Relaxed structures from a DFT study of Ti on Si's site in Si (Fd-3m)

They can include metastable forms and reference structures, such as a clean host or a free molecule. Learned potentials proposed many of the starting structures, and made any amorphous part.

A periodic cell (Si255Ti), relaxed in DD-r2SCAN (8.5% exact exchange):
256
Lattice="-10.8755 10.8755 10.8755 10.8755 -10.8755 10.8755 10.8755 10.8755 -10.8755" pbc="T T T"
Si 9.516 9.517 -9.516
Si 10.88 8.161 -8.157
Si 8.156 10.876 -8.156
Si 9.523 6.805 -6.797
Si 6.796 9.516 -6.798
Si 5.438 5.439 -5.437
Si 10.876 5.438 -5.439
Si 8.156 8.157 -5.439
Si 5.438 16.311 -5.437
Si 4.077 4.098 -4.059
Si 9.517 4.079 -4.077
Si 6.797 6.798 -4.077
Si 12.234 6.796 -4.08
Si 4.077 9.516 -4.079
Si 9.514 9.516 -4.08
Si 6.789 12.235 -4.086
Si 4.078 14.952 -4.077
Si 5.438 2.72 -2.717
Si 10.876 2.718 -2.719
Si 16.312 2.718 -2.719
Si 8.157 5.438 -2.718
Si 13.592 5.425 -2.732
Si 2.717 5.451 -2.705
Si 5.436 8.157 -2.719
Si 10.874 8.156 -2.721
Si 2.718 10.876 -2.719
Si 8.143 10.874 -2.732
Si 5.437 13.593 -2.719
Si 2.72 16.3 -2.706
Si 4.079 1.36 -1.358
Si 9.523 1.36 -1.351
Si 14.953 1.359 -1.359
Si 1.359 4.08 -1.357
Si 6.797 4.079 -1.358
Si 12.234 4.077 -1.361
Si 4.078 6.805 -1.351
Si 9.516 6.798 -1.359
Si 14.952 6.778 -1.378
Si 1.359 9.517 -1.359
Si 6.795 9.516 -1.361
Si 4.078 12.234 -1.359
Si 9.496 12.234 -1.378
Si 1.359 14.946 -1.351
Si 1.358 20.391 -1.358
Si -0.001 0 0
Si 5.437 0 0
Si 10.88 -0.001 0.005
Si 16.308 0.001 0.005
Si 2.718 2.719 0
Si 8.156 2.718 0.001
Si 13.594 2.719 0
Si 0 5.438 0.001
Si 5.436 5.438 0.001
Si 10.874 5.435 0
Si 13.59 8.131 -0.026
Si 2.718 8.161 0.005
Si 8.154 8.156 0
Si 0 10.876 0
Si 5.437 10.875 0
Si 10.849 10.872 -0.026
Si 2.719 13.59 0.005
Si 0.001 16.313 0.001
Si 4.076 -1.357 1.359
Si 9.516 -1.359 1.36
Si 14.951 -1.36 1.362
Si 1.361 1.357 1.359
Si 6.796 1.359 1.36
Si 12.236 1.36 1.362
Si 17.672 1.359 1.36
Si -1.352 4.07 1.359
Si 4.077 4.078 1.36
Si 9.514 4.077 1.36
Si 14.954 4.077 1.359
Si 1.359 6.798 1.36
Si 6.795 6.796 1.36
Si 12.234 6.792 1.36
Si -1.359 9.515 1.359
Si 4.078 9.518 1.362
Si 9.511 9.516 1.36
Si 1.358 12.233 1.362
Si 6.795 12.236 1.359
Si -1.358 14.955 1.36
Si 4.078 14.953 1.36
Si 1.36 17.673 1.36
Si 5.432 -2.714 2.72
Si 10.875 -2.719 2.719
Si 16.313 -2.719 2.719
Si 2.718 0 2.719
Si 8.156 0 2.719
Si 13.594 0 2.719
Si 0.004 2.714 2.72
Si 5.432 2.714 2.718
Si 10.875 2.719 2.719
Si 16.313 2.719 2.719
Si -2.706 5.425 2.721
Si 2.718 5.438 2.719
Si 8.143 5.425 2.718
Si 13.594 5.435 2.719
Si 10.849 8.131 2.715
Si 0 8.156 2.719
Si 5.437 8.156 2.719
Si -2.716 10.876 2.719
Si 2.718 10.876 2.719
Si 8.153 10.876 2.719
Si 0 13.595 2.719
Si 5.437 13.595 2.719
Si -2.706 16.326 2.718
Si 2.718 16.313 2.719
Si 4.077 -4.078 4.078
Si 9.514 -4.077 4.079
Si 14.954 -4.077 4.079
Si 1.361 -1.357 4.079
Si 6.796 -1.359 4.078
Si 12.236 -1.36 4.077
Si -1.36 1.359 4.078
Si 4.076 1.357 4.079
Si 9.516 1.359 4.078
Si 14.951 1.36 4.077
Si -4.077 4.077 4.079
Si 1.36 4.078 4.078
Si 6.789 4.07 4.079
Si 12.234 4.077 4.079
Si -1.358 6.796 4.079
Si 4.078 6.798 4.078
Si 9.496 6.778 4.078
Si 14.953 6.792 4.079
Si -4.074 9.516 4.079
Si 1.358 9.518 4.077
Si 6.795 9.515 4.079
Si -1.359 12.236 4.079
Si 4.078 12.233 4.077
Si 9.511 12.235 4.079
Si -4.06 14.973 4.078
Si 1.359 14.953 4.078
Si 12.151 9.432 4.162
Si 5.436 -5.438 5.437
Si 10.874 -5.435 5.439
Si 2.718 -2.719 5.438
Si 8.156 -2.718 5.437
Si 13.594 -2.719 5.438
Si -0.001 0 5.438
Si 5.437 0 5.438
Si 10.88 0.001 5.433
Si 16.308 -0.001 5.433
Si -2.72 2.718 5.437
Si 2.719 2.719 5.438
Si 8.156 2.718 5.437
Si 13.594 2.719 5.438
Si 0.001 5.438 5.437
Si 5.437 5.438 5.437
Si 10.874 5.436 5.439
Si -2.717 8.156 5.439
Si 2.719 8.161 5.433
Si 8.155 8.156 5.439
Si 0 10.875 5.438
Si 5.437 10.876 5.438
Si -2.718 13.595 5.439
Si 2.718 13.59 5.433
Si 8.154 13.595 5.439
Si 13.598 8.131 5.464
Si -5.412 10.872 5.464
Si 10.849 10.879 5.464
Si 9.516 -6.798 6.797
Si 6.797 -4.079 6.796
Si 12.234 -4.077 6.799
Si 4.079 -1.36 6.796
Si 9.523 -1.36 6.79
Si 1.358 1.36 6.796
Si 6.798 1.36 6.796
Si 12.235 1.359 6.797
Si -1.361 4.079 6.796
Si 4.078 4.08 6.796
Si 9.515 4.077 6.798
Si -4.079 6.798 6.797
Si 1.359 6.805 6.79
Si 6.796 6.797 6.798
Si 12.235 6.778 6.817
Si -6.798 9.516 6.802
Si -1.358 9.516 6.799
Si 4.078 9.517 6.797
Si 9.496 9.517 6.817
Si -4.06 12.234 6.817
Si 1.359 12.234 6.797
Si 6.795 12.235 6.799
Si 4.078 14.946 6.79
Si 8.169 0.002 8.144
Si 2.72 5.451 8.144
Si 10.874 -8.156 8.159
Si 8.157 -5.438 8.156
Si 5.438 -2.72 8.155
Si 10.876 -2.718 8.157
Si 2.718 0 8.154
Si -0.001 2.72 8.155
Si 5.438 2.72 8.155
Si 10.876 2.718 8.157
Si -2.72 5.438 8.156
Si 8.156 5.437 8.157
Si -5.438 8.156 8.159
Si 0.001 8.157 8.157
Si 5.437 8.158 8.157
Si 10.874 8.156 8.158
Si -8.157 10.876 8.16
Si -2.706 10.874 8.17
Si 2.718 10.876 8.157
Si 8.143 10.877 8.17
Si 9.514 -9.516 9.518
Si 6.797 -6.798 9.516
Si 9.517 -4.079 9.516
Si 1.359 -1.359 9.511
Si 6.816 -1.358 9.497
Si 4.078 1.359 9.511
Si 9.517 1.359 9.515
Si -4.08 4.079 9.516
Si 1.36 4.098 9.497
Si 6.796 4.078 9.517
Si -6.798 6.796 9.518
Si -1.361 6.798 9.516
Si 4.078 6.799 9.515
Si 9.515 6.797 9.517
Si -4.077 9.516 9.518
Si 1.36 9.516 9.517
Si 6.789 9.516 9.524
Si 5.463 0.004 10.85
Si 2.722 2.745 10.85
Si 8.156 -8.157 10.877
Si 5.438 -5.439 10.875
Si 8.158 -2.72 10.875
Si -2.721 2.72 10.875
Si 8.158 2.72 10.875
Si -5.439 5.438 10.877
Si -0.001 5.439 10.875
Si 5.438 5.44 10.875
Si -8.157 8.156 10.876
Si -2.72 8.157 10.877
Si 2.719 8.157 10.876
Si 8.156 8.158 10.876
Si 6.816 -4.097 12.236
Si 4.161 -1.443 12.152
Si 1.275 1.443 12.152
Si 6.801 1.359 12.235
Si -1.379 4.098 12.236
Si 4.078 4.083 12.235
Si -4.087 6.805 12.235
Si 1.358 6.798 12.234
Si 6.798 6.799 12.235
Si 5.463 -2.745 13.599
Ti 2.718 0 13.595
Si -0.027 2.745 13.599
Si 5.463 2.745 13.591
Si 2.718 5.441 13.595
Si -2.733 5.451 13.596
Si 4.161 1.443 15.038
Si -4.081 4.08 14.954
Si 1.359 4.083 14.954
Si 2.714 2.745 16.34
Si 1.359 1.36 17.678

A periodic cell (Si255Ti, charge -1, net moment 1 μB), relaxed in DD-r2SCAN (8.5% exact exchange):
256
Lattice="-10.8755 10.8755 10.8755 10.8755 -10.8755 10.8755 10.8755 10.8755 -10.8755" pbc="T T T"
Si 9.514 9.516 -9.515
Si 10.879 8.16 -8.157
Si 9.521 6.803 -6.799
Si 5.436 5.433 -5.435
Si 8.155 8.156 -5.44
Si 8.152 13.596 -5.441
Si 9.514 4.077 -4.079
Si 6.796 6.796 -4.079
Si 12.233 6.794 -4.082
Si 9.512 9.515 -4.082
Si 6.783 12.235 -4.092
Si 4.078 14.955 -4.075
Si 4.072 4.102 -4.046
Si 5.44 2.721 -2.713
Si 10.876 2.719 -2.718
Si 16.313 2.718 -2.72
Si 8.158 5.439 -2.717
Si 13.595 5.418 -2.741
Si 2.719 5.457 -2.696
Si 5.437 8.157 -2.718
Si 10.877 8.158 -2.722
Si 2.718 10.875 -2.719
Si 8.136 10.876 -2.741
Si 5.436 13.595 -2.72
Si 2.718 16.294 -2.696
Si 4.078 1.36 -1.357
Si 14.952 1.36 -1.358
Si 20.388 1.361 -1.355
Si 1.357 4.081 -1.355
Si 6.798 4.08 -1.355
Si 12.234 4.08 -1.362
Si 9.518 6.8 -1.359
Si 14.948 6.773 -1.391
Si 1.358 9.517 -1.358
Si 6.798 9.516 -1.362
Si 4.079 12.234 -1.358
Si 9.491 12.229 -1.391
Si 4.079 17.67 -1.355
Si 9.529 1.36 -1.345
Si 4.078 6.811 -1.345
Si 1.359 14.94 -1.345
Si -0.002 0 0.001
Si 5.438 0 0.001
Si 10.884 -0.001 0.009
Si 16.304 0 0.009
Si 2.719 2.72 0.001
Si 8.16 2.721 0.004
Si 13.594 2.722 0
Si -0.001 5.439 0.002
Si 5.439 5.442 0.004
Si 10.88 5.443 0.003
Si 13.606 8.131 -0.038
Si 2.718 8.166 0.009
Si 8.162 8.162 0.003
Si 5.44 10.876 0
Si 10.849 10.887 -0.038
Si 2.719 13.585 0.009
Si -0.002 16.309 0.004
Si 4.076 -1.358 1.36
Si 9.519 -1.361 1.362
Si 14.949 -1.362 1.363
Si 1.36 1.358 1.36
Si 6.798 1.359 1.36
Si 12.239 1.362 1.363
Si 17.669 1.361 1.362
Si -1.354 4.072 1.362
Si 4.078 4.08 1.36
Si 9.518 4.082 1.36
Si 14.952 4.084 1.359
Si 1.357 6.8 1.362
Si 6.8 6.799 1.36
Si 12.241 6.807 1.357
Si 4.08 9.52 1.363
Si 9.525 9.522 1.357
Si 1.356 12.231 1.363
Si 6.802 12.234 1.359
Si 4.079 14.951 1.362
Si 1.359 17.671 1.36
Si 5.433 -2.715 2.72
Si 2.718 0 2.719
Si 8.158 0 2.719
Si 13.594 0 2.719
Si 19.029 0 2.719
Si 0.003 2.715 2.72
Si 5.433 2.715 2.719
Si 10.877 2.723 2.72
Si 16.31 2.723 2.719
Si -2.71 5.429 2.718
Si 2.718 5.44 2.719
Si 8.147 5.428 2.721
Si 13.594 5.445 2.719
Si 10.864 8.146 2.725
Si -0.004 8.159 2.719
Si 5.441 8.159 2.72
Si 2.718 10.875 2.719
Si 8.163 10.875 2.719
Si -0.004 13.592 2.72
Si 5.441 13.592 2.719
Si -2.71 16.322 2.721
Si 2.718 16.311 2.719
Si 4.078 -4.08 4.078
Si 1.36 -1.358 4.079
Si 6.798 -1.36 4.078
Si 12.239 -1.362 4.075
Si 17.669 -1.361 4.077
Si -1.361 1.359 4.078
Si 4.076 1.358 4.079
Si 9.519 1.361 4.077
Si 14.949 1.362 4.075
Si 1.359 4.08 4.078
Si 6.791 4.072 4.077
Si 12.235 4.084 4.079
Si -1.363 6.799 4.079
Si 4.079 6.8 4.077
Si 9.505 6.786 4.071
Si 1.356 9.52 4.075
Si 6.802 9.517 4.08
Si -1.365 12.234 4.08
Si 4.08 12.231 4.075
Si -4.068 14.965 4.071
Si 1.357 14.951 4.077
Si 12.16 9.441 4.175
Si 2.719 -2.72 5.437
Si 8.16 -2.721 5.435
Si 13.594 -2.722 5.438
Si -0.002 0 5.437
Si 5.438 0 5.437
Si 10.884 0 5.429
Si 16.304 -0.001 5.429
Si 2.718 2.72 5.437
Si 8.157 2.719 5.436
Si 13.594 2.722 5.438
Si -0.002 5.441 5.435
Si 5.438 5.439 5.436
Si 10.876 5.442 5.441
Si -2.725 8.162 5.436
Si 2.719 8.166 5.43
Si 8.16 8.158 5.441
Si -0.004 10.876 5.439
Si 5.44 10.875 5.439
Si -2.724 13.593 5.441
Si 2.718 13.585 5.43
Si -0.001 16.312 5.436
Si 5.439 16.309 5.435
Si 13.582 8.13 5.476
Si -5.412 10.888 5.476
Si 10.849 10.863 5.476
Si 6.798 -4.08 6.794
Si 12.234 -4.08 6.8
Si 4.078 -1.36 6.795
Si 9.529 -1.36 6.783
Si 14.952 -1.361 6.797
Si 1.358 1.36 6.795
Si 6.8 1.361 6.794
Si 12.236 1.36 6.797
Si -1.362 4.08 6.794
Si 4.079 4.081 6.794
Si 9.516 4.08 6.797
Si -4.082 6.8 6.797
Si 1.359 6.811 6.784
Si 6.798 6.798 6.797
Si 12.24 6.773 6.829
Si -6.797 9.516 6.802
Si -1.361 9.516 6.8
Si 4.079 9.517 6.797
Si 9.491 9.522 6.83
Si -4.054 12.229 6.829
Si 1.358 12.234 6.797
Si 6.798 12.235 6.8
Si 4.078 14.94 6.784
Si 8.176 -0.001 8.134
Si 2.718 5.457 8.134
Si 10.877 -8.158 8.16
Si 8.158 -5.439 8.155
Si 5.44 -2.722 8.151
Si 10.876 -2.719 8.156
Si 2.718 0 8.154
Si -0.003 2.721 8.151
Si 5.436 2.717 8.154
Si 10.875 2.718 8.158
Si -2.721 5.439 8.155
Si 8.154 5.436 8.159
Si -5.44 8.158 8.16
Si -0.001 8.157 8.156
Si 5.436 8.156 8.158
Si 10.872 8.154 8.163
Si -8.157 10.875 8.16
Si -2.7 10.876 8.18
Si 2.718 10.875 8.157
Si 8.136 10.875 8.18
Si 6.796 -6.796 9.517
Si 9.514 -4.078 9.517
Si 1.358 -1.36 9.512
Si 6.821 -1.354 9.484
Si 4.078 1.36 9.512
Si 9.514 1.36 9.514
Si -4.078 4.077 9.517
Si 1.365 4.103 9.485
Si 6.794 4.076 9.517
Si -1.359 6.796 9.517
Si 4.078 6.796 9.514
Si 9.514 6.795 9.52
Si -9.517 9.515 9.518
Si -4.076 9.515 9.52
Si 1.36 9.515 9.517
Si 6.783 9.516 9.531
Si 5.463 -0.012 10.838
Si 2.706 2.745 10.838
Si 8.155 -8.156 10.878
Si 5.436 -5.433 10.873
Si 8.152 -2.718 10.873
Si 10.872 0 10.875
Si -2.715 2.718 10.873
Si 8.151 2.713 10.878
Si -5.438 5.437 10.878
Si 0.001 5.433 10.873
Si 5.432 5.432 10.878
Si -8.157 8.155 10.877
Si -2.718 8.156 10.878
Si 2.718 8.153 10.875
Si 8.152 8.155 10.879
Si 4.152 -1.434 12.139
Si 1.284 1.434 12.139
Si 6.808 -4.089 12.243
Si 9.51 -1.359 12.234
Si 6.787 1.353 12.233
Si -1.371 4.089 12.243
Si 4.071 4.068 12.233
Si 9.512 4.076 12.235
Si -4.085 6.803 12.237
Si 1.36 6.792 12.234
Si 6.794 6.794 12.235
Si 5.448 -2.729 13.589
Ti 2.718 0 13.595
Si 8.149 0 13.595
Si -0.011 2.729 13.589
Si 5.448 2.729 13.601
Si -2.729 5.447 13.593
Si 2.718 5.431 13.595
Si 0.002 8.153 13.594
Si 5.435 8.153 13.595
Si 6.794 -6.794 14.954
Si 4.071 -4.068 14.957
Si 6.787 -1.353 14.957
Si -1.35 1.353 14.957
Si -4.076 4.076 14.954
Si 1.365 4.068 14.957
Si -1.358 6.794 14.954
Si 4.077 6.792 14.955
Si 4.152 1.434 15.05
Si 5.432 -5.432 16.311
Si -2.714 2.713 16.311
Si 0.005 5.432 16.311
Si 2.73 2.745 16.352
Si 1.358 1.36 17.678
Si -1.357 4.076 17.673

A periodic cell (Si255Ti), relaxed in r2SCAN:
256
Lattice="-10.8885 10.8885 10.8885 10.8885 -10.8885 10.8885 10.8885 10.8885 -10.8885" pbc="T T T"
Si 9.527 9.528 -9.527
Si 10.893 8.171 -8.167
Si 8.166 10.889 -8.166
Si 9.535 6.813 -6.805
Si 6.804 9.528 -6.806
Si 5.444 5.446 -5.443
Si 10.889 5.444 -5.445
Si 8.166 8.167 -5.445
Si 5.444 16.331 -5.443
Si 4.081 4.102 -4.064
Si 9.528 4.084 -4.082
Si 6.805 6.806 -4.082
Si 12.249 6.804 -4.085
Si 4.082 9.528 -4.083
Si 9.525 9.527 -4.085
Si 6.797 12.25 -4.091
Si 4.083 14.97 -4.081
Si 5.444 2.723 -2.72
Si 10.888 2.721 -2.722
Si 16.331 2.722 -2.722
Si 8.166 5.445 -2.721
Si 13.608 5.431 -2.735
Si 2.72 5.457 -2.709
Si 5.443 8.167 -2.722
Si 10.887 8.166 -2.724
Si 2.722 10.889 -2.722
Si 8.153 10.887 -2.735
Si 5.443 13.61 -2.722
Si 2.723 16.32 -2.709
Si 4.083 1.362 -1.36
Si 9.535 1.361 -1.353
Si 14.97 1.361 -1.36
Si 1.36 4.085 -1.359
Si 6.805 4.084 -1.36
Si 12.249 4.081 -1.362
Si 4.083 6.813 -1.353
Si 9.527 6.806 -1.36
Si 14.97 6.786 -1.38
Si 1.361 9.528 -1.36
Si 6.803 9.527 -1.362
Si 4.082 12.249 -1.36
Si 9.508 12.248 -1.38
Si 1.36 14.964 -1.353
Si 1.36 20.415 -1.36
Si -0.001 0 0
Si 5.444 0 0
Si 10.893 -0.001 0.005
Si 16.327 0.001 0.005
Si 2.721 2.722 0
Si 8.166 2.721 0.001
Si 13.61 2.722 0
Si 0 5.444 0.001
Si 5.443 5.444 0.001
Si 10.887 5.442 0
Si 13.606 8.141 -0.026
Si 2.721 8.171 0.005
Si 8.164 8.166 0
Si 0 10.889 0
Si 5.444 10.888 0
Si 10.862 10.885 -0.026
Si 2.722 13.606 0.005
Si 0.001 16.333 0.001
Si 4.081 -1.359 1.361
Si 9.527 -1.361 1.362
Si 14.969 -1.362 1.363
Si 1.362 1.359 1.361
Si 6.804 1.36 1.361
Si 12.251 1.362 1.363
Si 17.693 1.361 1.362
Si -1.354 4.075 1.361
Si 4.082 4.083 1.361
Si 9.525 4.081 1.361
Si 14.972 4.082 1.36
Si 1.361 6.806 1.362
Si 6.803 6.804 1.361
Si 12.249 6.8 1.361
Si -1.36 9.527 1.361
Si 4.083 9.529 1.363
Si 9.522 9.527 1.361
Si 1.36 12.248 1.363
Si 6.804 12.25 1.36
Si -1.36 14.973 1.361
Si 4.082 14.971 1.362
Si 1.361 17.694 1.361
Si 5.439 -2.717 2.723
Si 10.888 -2.722 2.723
Si 16.332 -2.722 2.722
Si 2.722 0 2.722
Si 8.166 0 2.722
Si 13.61 0 2.722
Si 0.004 2.717 2.723
Si 5.439 2.717 2.722
Si 10.888 2.722 2.722
Si 16.332 2.722 2.723
Si -2.71 5.431 2.724
Si 2.722 5.444 2.722
Si 8.153 5.431 2.721
Si 13.61 5.441 2.722
Si 10.862 8.14 2.719
Si 0 8.166 2.723
Si 5.444 8.166 2.722
Si -2.72 10.889 2.722
Si 2.722 10.888 2.722
Si 8.163 10.888 2.722
Si 0 13.611 2.722
Si 5.444 13.611 2.723
Si -2.709 16.346 2.721
Si 2.722 16.333 2.722
Si 4.082 -4.083 4.083
Si 9.525 -4.081 4.084
Si 14.972 -4.082 4.084
Si 1.362 -1.359 4.084
Si 6.804 -1.36 4.083
Si 12.251 -1.362 4.081
Si -1.361 1.36 4.083
Si 4.081 1.359 4.084
Si 9.527 1.361 4.083
Si 14.969 1.362 4.081
Si -4.082 4.081 4.083
Si 1.361 4.083 4.083
Si 6.797 4.075 4.084
Si 12.248 4.082 4.084
Si -1.36 6.804 4.083
Si 4.082 6.806 4.083
Si 9.508 6.786 4.082
Si 14.971 6.801 4.083
Si -4.079 9.527 4.083
Si 1.36 9.529 4.081
Si 6.804 9.527 4.084
Si 4.083 12.248 4.081
Si 9.522 12.25 4.083
Si -1.36 12.25 4.084
Si -4.064 14.991 4.082
Si 1.361 14.971 4.083
Si 12.165 9.444 4.167
Si 5.443 -5.444 5.444
Si 10.887 -5.442 5.445
Si 2.721 -2.722 5.444
Si 8.166 -2.721 5.444
Si 13.61 -2.722 5.445
Si -0.001 0 5.444
Si 5.444 0 5.444
Si 10.893 0.001 5.44
Si 16.327 -0.001 5.44
Si -2.723 2.721 5.444
Si 2.722 2.722 5.444
Si 8.166 2.722 5.443
Si 13.61 2.722 5.445
Si 0.001 5.444 5.444
Si 5.443 5.444 5.443
Si 10.887 5.443 5.445
Si -2.72 8.166 5.445
Si 2.722 8.171 5.44
Si 8.164 8.166 5.445
Si 0 10.888 5.445
Si 5.444 10.889 5.445
Si -2.721 13.611 5.445
Si 2.721 13.606 5.44
Si 8.164 13.611 5.445
Si 13.614 8.141 5.47
Si -5.419 10.885 5.47
Si 10.862 10.892 5.47
Si 9.527 -6.806 6.805
Si 6.805 -4.084 6.805
Si 12.249 -4.081 6.807
Si 4.083 -1.362 6.804
Si 9.535 -1.361 6.798
Si 1.36 1.362 6.804
Si 6.806 1.361 6.804
Si 12.25 1.361 6.805
Si -1.362 4.084 6.805
Si 4.083 4.085 6.804
Si 9.526 4.082 6.806
Si -4.084 6.806 6.805
Si 1.36 6.813 6.798
Si 6.804 6.805 6.806
Si 12.25 6.786 6.825
Si -6.806 9.527 6.81
Si -1.36 9.527 6.807
Si 4.082 9.528 6.805
Si 9.508 9.529 6.825
Si -4.065 12.248 6.825
Si 1.361 12.249 6.805
Si 6.803 12.25 6.807
Si 4.083 14.964 6.798
Si 10.887 -8.166 8.169
Si 8.166 -5.445 8.166
Si 5.444 -2.723 8.165
Si 10.888 -2.721 8.167
Si 2.722 0 8.164
Si 8.179 0.002 8.153
Si -0.001 2.723 8.165
Si 5.444 2.723 8.164
Si 10.889 2.722 8.167
Si -2.723 5.445 8.166
Si 8.165 5.444 8.167
Si 2.723 5.457 8.153
Si -5.444 8.166 8.169
Si 0.001 8.167 8.167
Si 5.443 8.167 8.167
Si 10.887 8.166 8.168
Si -8.167 10.888 8.17
Si -2.709 10.887 8.18
Si 2.722 10.888 8.167
Si 8.153 10.89 8.18
Si 9.525 -9.527 9.529
Si 6.805 -6.806 9.527
Si 9.528 -4.084 9.527
Si 1.36 -1.361 9.523
Si 6.824 -1.36 9.508
Si 4.083 1.361 9.523
Si 9.529 1.361 9.526
Si -4.085 4.084 9.527
Si 1.362 4.102 9.508
Si 6.804 4.083 9.528
Si -6.806 6.804 9.529
Si -1.362 6.806 9.527
Si 4.083 6.807 9.526
Si 9.526 6.805 9.529
Si -4.082 9.527 9.529
Si 1.361 9.528 9.528
Si 6.797 9.527 9.536
Si 8.166 -8.167 10.89
Si 5.444 -5.446 10.888
Si 8.167 -2.723 10.888
Si 5.47 0.004 10.863
Si -2.724 2.723 10.888
Si 2.725 2.748 10.863
Si 8.168 2.723 10.888
Si -5.445 5.444 10.89
Si -0.001 5.446 10.888
Si 5.444 5.446 10.888
Si -8.167 8.166 10.889
Si -2.723 8.167 10.89
Si 2.722 8.167 10.888
Si 8.166 8.167 10.889
Si 4.166 -1.445 12.166
Si 1.277 1.445 12.166
Si 6.81 1.361 12.25
Si 4.083 4.088 12.25
Si -4.092 6.813 12.25
Si 1.36 6.807 12.249
Si 6.806 6.807 12.25
Si 6.824 -4.102 12.251
Si -1.381 4.102 12.251
Si 5.47 -2.748 13.615
Ti 2.721 0 13.611
Si -0.026 2.748 13.615
Si 5.47 2.748 13.607
Si 2.722 5.447 13.611
Si -2.736 5.457 13.612
Si -4.086 4.085 14.972
Si 1.36 4.088 14.972
Si 4.166 1.445 15.056
Si 2.718 2.748 16.359
Si 1.36 1.361 17.699
